Relaxed structures from a DFT study of ZrCl4 adsorbed on bare TiN(111), ending in Ti

They can include metastable forms and reference structures, such as a clean host or a free molecule. Learned potentials proposed many of the starting structures, and made any amorphous part.

A slab (Cl4N36O12Ti48Zr), relaxed in rev-vdW-DF2 with the first 48 atoms held:
101
Lattice="10.362 0 0 -5.181 8.9737 0 0 0 29.0406" pbc="T T F"
O 1.727 0 5.007
O 6.908 0 5.007
O -0.863 1.496 5.007
O 4.317 1.496 5.007
O 1.727 2.991 5.007
O 6.908 2.991 5.007
O -0.863 4.487 5.007
O 4.317 4.487 5.007
O -3.454 5.982 5.007
O 1.727 5.982 5.007
O -0.863 7.479 5.007
O 4.317 7.479 5.007
Ti 3.454 0 5.958
Ti 8.635 0 5.958
Ti 0.863 1.496 5.958
Ti 6.045 1.496 5.958
Ti -1.727 2.991 5.958
Ti 3.454 2.991 5.958
Ti 0.863 4.487 5.958
Ti 6.045 4.487 5.958
Ti -1.727 5.982 5.958
Ti 3.454 5.982 5.958
Ti -4.317 7.479 5.958
Ti 0.863 7.479 5.958
N 0 0 7.18
N 5.181 0 7.18
N 2.591 1.496 7.18
N 7.772 1.496 7.18
N 0 2.991 7.18
N 5.181 2.991 7.18
N -2.591 4.487 7.18
N 2.591 4.487 7.18
N 0 5.982 7.18
N 5.181 5.982 7.18
N -2.591 7.479 7.18
N 2.591 7.479 7.18
Ti 1.727 0 8.401
Ti 6.908 0 8.401
Ti -0.863 1.496 8.401
Ti 4.317 1.496 8.401
Ti 1.727 2.991 8.401
Ti 6.908 2.991 8.401
Ti -0.863 4.487 8.401
Ti 4.317 4.487 8.401
Ti -3.454 5.982 8.401
Ti 1.727 5.982 8.401
Ti -0.863 7.479 8.401
Ti 4.317 7.479 8.401
N 3.45 0.001 9.648
N 0.869 1.495 9.64
N 6.036 1.499 9.642
N -1.727 2.995 9.632
N 3.445 2.991 9.647
N 0.87 4.497 9.642
N 6.04 4.481 9.641
N -1.717 5.988 9.641
N 3.46 5.988 9.648
N -4.31 7.471 9.64
N 0.871 7.488 9.646
N 3.456 8.971 9.639
Ti -2.588 4.486 10.847
Ti -5.171 8.957 10.85
Ti 5.169 0.007 10.88
Ti 2.587 1.493 10.902
Ti 7.761 1.492 10.857
Ti 0.013 3 10.86
Ti 5.159 2.99 10.895
Ti 2.592 4.5 10.882
Ti 0.013 6.003 10.896
Ti 5.19 5.971 10.892
Ti -2.583 7.465 10.893
Ti 2.6 7.48 10.9
N -0.855 1.485 12.012
N 6.905 0.011 12.112
N 4.305 1.494 12.134
N 1.725 3.002 12.116
N 6.864 2.985 12.091
N -0.831 4.527 12.094
N 4.296 4.476 12.125
N -3.439 5.964 12.129
N 1.742 5.995 12.134
N -0.839 7.495 12.121
N 4.329 7.472 12.116
N -3.45 8.966 12.117
Ti -1.728 2.995 13.078
Ti 6.048 1.493 13.243
Ti 0.875 4.49 13.245
Ti 6.039 4.48 13.218
Ti -1.71 5.996 13.216
Ti 3.475 5.974 13.211
Ti -4.325 7.497 13.21
Ti -1.718 8.96 13.21
Ti 8.671 0.051 13.252
Ti 0.807 1.497 13.253
Ti 3.44 2.977 13.256
Ti 0.895 7.493 13.254
Cl -2.54 4.441 15.069
Cl 5.264 8.817 15.122
Cl 7.007 0.264 15.238
Cl 1.395 3.044 15.249
Zr 9.138 2.027 15.399

A slab (Cl4N36O12Ti48Zr), relaxed in vdW-DF2 with the first 48 atoms held:
101
Lattice="10.6041 0 0 -5.3021 9.1834 0 0 0 29.7192" pbc="T T F"
O 1.768 0 5.124
O 7.069 0 5.124
O -0.883 1.531 5.124
O 4.418 1.531 5.124
O 1.768 3.061 5.124
O 7.069 3.061 5.124
O -0.883 4.592 5.124
O 4.418 4.592 5.124
O -3.535 6.122 5.124
O 1.768 6.122 5.124
O -0.883 7.653 5.124
O 4.418 7.653 5.124
Ti 3.534 0 6.098
Ti 8.837 0 6.098
Ti 0.883 1.531 6.098
Ti 6.186 1.531 6.098
Ti -1.768 3.061 6.098
Ti 3.534 3.061 6.098
Ti 0.883 4.592 6.098
Ti 6.186 4.592 6.098
Ti -1.768 6.122 6.098
Ti 3.534 6.122 6.098
Ti -4.418 7.653 6.098
Ti 0.883 7.653 6.098
N 0 0 7.348
N 5.302 0 7.348
N 2.651 1.531 7.348
N 7.953 1.531 7.348
N 0 3.061 7.348
N 5.302 3.061 7.348
N -2.651 4.592 7.348
N 2.651 4.592 7.348
N 0 6.122 7.348
N 5.302 6.122 7.348
N -2.651 7.653 7.348
N 2.651 7.653 7.348
Ti 1.768 0 8.597
Ti 7.069 0 8.597
Ti -0.883 1.531 8.597
Ti 4.418 1.531 8.597
Ti 1.768 3.061 8.597
Ti 7.069 3.061 8.597
Ti -0.883 4.592 8.597
Ti 4.418 4.592 8.597
Ti -3.535 6.122 8.597
Ti 1.768 6.122 8.597
Ti -0.883 7.653 8.597
Ti 4.418 7.653 8.597
N 3.53 0.004 9.868
N 0.885 1.532 9.866
N 6.18 1.53 9.86
N -1.766 3.068 9.856
N 3.527 3.06 9.865
N 0.888 4.597 9.868
N 6.187 4.589 9.862
N -1.758 6.13 9.864
N 3.54 6.124 9.87
N -4.413 7.65 9.863
N 0.891 7.658 9.868
N 3.538 9.178 9.861
Ti 5.292 0.003 11.13
Ti 7.94 1.521 11.1
Ti 0.018 3.071 11.124
Ti 5.293 3.058 11.134
Ti -2.646 4.603 11.097
Ti 2.648 4.595 11.134
Ti 5.315 6.116 11.139
Ti -2.647 7.643 11.14
Ti 2.665 7.653 11.148
Ti -5.294 9.173 11.112
Ti 2.635 1.531 11.154
Ti 0.01 6.135 11.151
N -0.872 1.511 12.298
N 1.764 -0.001 12.41
N 7.062 0.006 12.388
N 4.41 1.528 12.392
N 1.768 3.073 12.427
N 7.027 3.055 12.367
N -0.853 4.633 12.41
N 4.403 4.583 12.383
N -3.519 6.106 12.417
N 1.783 6.133 12.403
N 4.433 7.641 12.406
N -0.86 7.676 12.389
Ti 8.819 3.03 13.373
Ti 3.542 0.001 13.508
Ti 3.566 3.044 13.534
Ti 6.159 4.58 13.529
Ti 3.555 6.094 13.511
Ti -1.743 6.175 13.519
Ti -4.422 7.664 13.52
Ti 8.849 0.038 13.555
Ti 6.184 1.532 13.561
Ti 0.833 1.551 13.595
Ti 0.91 4.613 13.573
Ti 0.909 7.655 13.564
Cl -2.565 4.595 15.428
Cl 5.33 8.991 15.521
Cl 7.048 0.172 15.612
Zr 9.108 2.011 15.777
Cl 0.978 3.218 15.78

A slab (Cl4N36O12Ti48Zr), relaxed in rev-vdW-DF2 with the first 48 atoms held:
101
Lattice="10.362 0 0 -5.181 8.9737 0 0 0 29.0406" pbc="T T F"
O 1.727 0 5.007
O 6.908 0 5.007
O -0.863 1.496 5.007
O 4.317 1.496 5.007
O 1.727 2.991 5.007
O 6.908 2.991 5.007
O -0.863 4.487 5.007
O 4.317 4.487 5.007
O -3.454 5.982 5.007
O 1.727 5.982 5.007
O -0.863 7.479 5.007
O 4.317 7.479 5.007
Ti 3.454 0 5.958
Ti 8.635 0 5.958
Ti 0.863 1.496 5.958
Ti 6.045 1.496 5.958
Ti -1.727 2.991 5.958
Ti 3.454 2.991 5.958
Ti 0.863 4.487 5.958
Ti 6.045 4.487 5.958
Ti -1.727 5.982 5.958
Ti 3.454 5.982 5.958
Ti -4.317 7.479 5.958
Ti 0.863 7.479 5.958
N 0 0 7.18
N 5.181 0 7.18
N 2.591 1.496 7.18
N 7.772 1.496 7.18
N 0 2.991 7.18
N 5.181 2.991 7.18
N -2.591 4.487 7.18
N 2.591 4.487 7.18
N 0 5.982 7.18
N 5.181 5.982 7.18
N -2.591 7.479 7.18
N 2.591 7.479 7.18
Ti 1.727 0 8.401
Ti 6.908 0 8.401
Ti -0.863 1.496 8.401
Ti 4.317 1.496 8.401
Ti 1.727 2.991 8.401
Ti 6.908 2.991 8.401
Ti -0.863 4.487 8.401
Ti 4.317 4.487 8.401
Ti -3.454 5.982 8.401
Ti 1.727 5.982 8.401
Ti -0.863 7.479 8.401
Ti 4.317 7.479 8.401
N 8.641 0.015 9.641
N 0.87 1.492 9.64
N 3.464 2.981 9.64
N 8.622 2.998 9.639
N 0.864 4.485 9.623
N 6.036 4.492 9.648
N -1.739 5.987 9.64
N 3.461 5.99 9.633
N 0.869 7.483 9.636
N -1.717 8.965 9.647
N 6.046 1.497 9.654
N -4.315 7.487 9.651
Ti -0.008 2.978 10.848
Ti 2.613 4.472 10.836
Ti -0.019 5.994 10.845
Ti 0.003 0.007 10.887
Ti 2.595 1.478 10.886
Ti 7.77 1.505 10.9
Ti 5.19 2.99 10.889
Ti 7.745 4.495 10.892
Ti 5.176 5.998 10.888
Ti -2.597 7.472 10.897
Ti 2.602 7.503 10.86
Ti 0.017 8.956 10.889
N 1.731 5.986 11.994
N 1.741 0.011 12.142
N 6.891 0.006 12.131
N -0.868 1.507 12.136
N 4.324 1.5 12.107
N 1.774 2.964 12.058
N 6.892 3.014 12.147
N -0.908 4.495 12.068
N 4.321 4.482 12.119
N -3.445 5.981 12.142
N -0.855 7.47 12.131
N 4.324 7.496 12.134
Ti 0.873 4.46 13.038
Ti 0.863 1.535 13.215
Ti 6.045 1.513 13.24
Ti -1.734 3.04 13.22
Ti 6.027 4.532 13.248
Ti 3.376 5.993 13.198
Ti 0.93 7.409 13.227
Ti -4.303 7.503 13.209
Ti 3.44 8.97 13.223
Ti 3.499 0.007 13.257
Ti 3.425 3.021 13.307
Ti -1.676 5.974 13.277
Cl 0.019 0.027 15.03
Cl 4.327 1.439 15.075
Cl 4.023 4.742 15.253
Cl -0.491 7.068 15.333
Zr 1.416 5.311 15.385

A slab (Cl4N36O12Ti48Zr), relaxed in vdW-DF2 with the first 48 atoms held:
101
Lattice="10.6041 0 0 -5.3021 9.1834 0 0 0 29.7192" pbc="T T F"
O 1.768 0 5.124
O 7.069 0 5.124
O -0.883 1.531 5.124
O 4.418 1.531 5.124
O 1.768 3.061 5.124
O 7.069 3.061 5.124
O -0.883 4.592 5.124
O 4.418 4.592 5.124
O -3.535 6.122 5.124
O 1.768 6.122 5.124
O -0.883 7.653 5.124
O 4.418 7.653 5.124
Ti 3.534 0 6.098
Ti 8.837 0 6.098
Ti 0.883 1.531 6.098
Ti 6.186 1.531 6.098
Ti -1.768 3.061 6.098
Ti 3.534 3.061 6.098
Ti 0.883 4.592 6.098
Ti 6.186 4.592 6.098
Ti -1.768 6.122 6.098
Ti 3.534 6.122 6.098
Ti -4.418 7.653 6.098
Ti 0.883 7.653 6.098
N 0 0 7.348
N 5.302 0 7.348
N 2.651 1.531 7.348
N 7.953 1.531 7.348
N 0 3.061 7.348
N 5.302 3.061 7.348
N -2.651 4.592 7.348
N 2.651 4.592 7.348
N 0 6.122 7.348
N 5.302 6.122 7.348
N -2.651 7.653 7.348
N 2.651 7.653 7.348
Ti 1.768 0 8.597
Ti 7.069 0 8.597
Ti -0.883 1.531 8.597
Ti 4.418 1.531 8.597
Ti 1.768 3.061 8.597
Ti 7.069 3.061 8.597
Ti -0.883 4.592 8.597
Ti 4.418 4.592 8.597
Ti -3.535 6.122 8.597
Ti 1.768 6.122 8.597
Ti -0.883 7.653 8.597
Ti 4.418 7.653 8.597
N 0.883 4.59 9.844
N 8.842 0.012 9.863
N 0.889 1.525 9.862
N 6.186 1.531 9.877
N 3.544 3.052 9.862
N 8.823 3.067 9.858
N 6.176 4.596 9.871
N -1.777 6.128 9.863
N 3.54 6.128 9.856
N -4.417 7.66 9.874
N 0.888 7.658 9.861
N -1.757 9.175 9.87
Ti 0.003 0.005 11.144
Ti 2.653 1.515 11.138
Ti 7.955 1.539 11.147
Ti -0.014 3.045 11.086
Ti 5.308 3.056 11.142
Ti 2.679 4.573 11.091
Ti 7.93 4.604 11.143
Ti -0.022 6.14 11.102
Ti 5.289 6.138 11.138
Ti -2.658 7.646 11.146
Ti 2.663 7.674 11.111
Ti 0.022 9.164 11.148
N 1.816 3.035 12.333
N 1.772 6.125 12.276
N 1.775 0.011 12.428
N 7.046 0.004 12.409
N 4.426 1.534 12.383
N 9.715 1.538 12.422
N 7.055 3.083 12.418
N -0.93 4.602 12.351
N 4.423 4.587 12.409
N -3.526 6.119 12.411
N -0.877 7.647 12.426
N 4.425 7.668 12.429
Ti 0.891 4.555 13.338
Ti 3.571 0.018 13.55
Ti 0.884 1.59 13.516
Ti -1.784 3.11 13.519
Ti 6.185 4.638 13.547
Ti 3.444 6.132 13.522
Ti -4.391 7.662 13.508
Ti 3.491 9.179 13.524
Ti 6.197 1.552 13.553
Ti 3.503 3.088 13.629
Ti -1.724 6.111 13.6
Ti 0.963 7.569 13.556
Cl 0.026 0.019 15.369
Cl 4.436 1.443 15.44
Cl 4.099 4.865 15.672
Zr 1.452 5.406 15.753
Cl -0.494 7.167 15.765
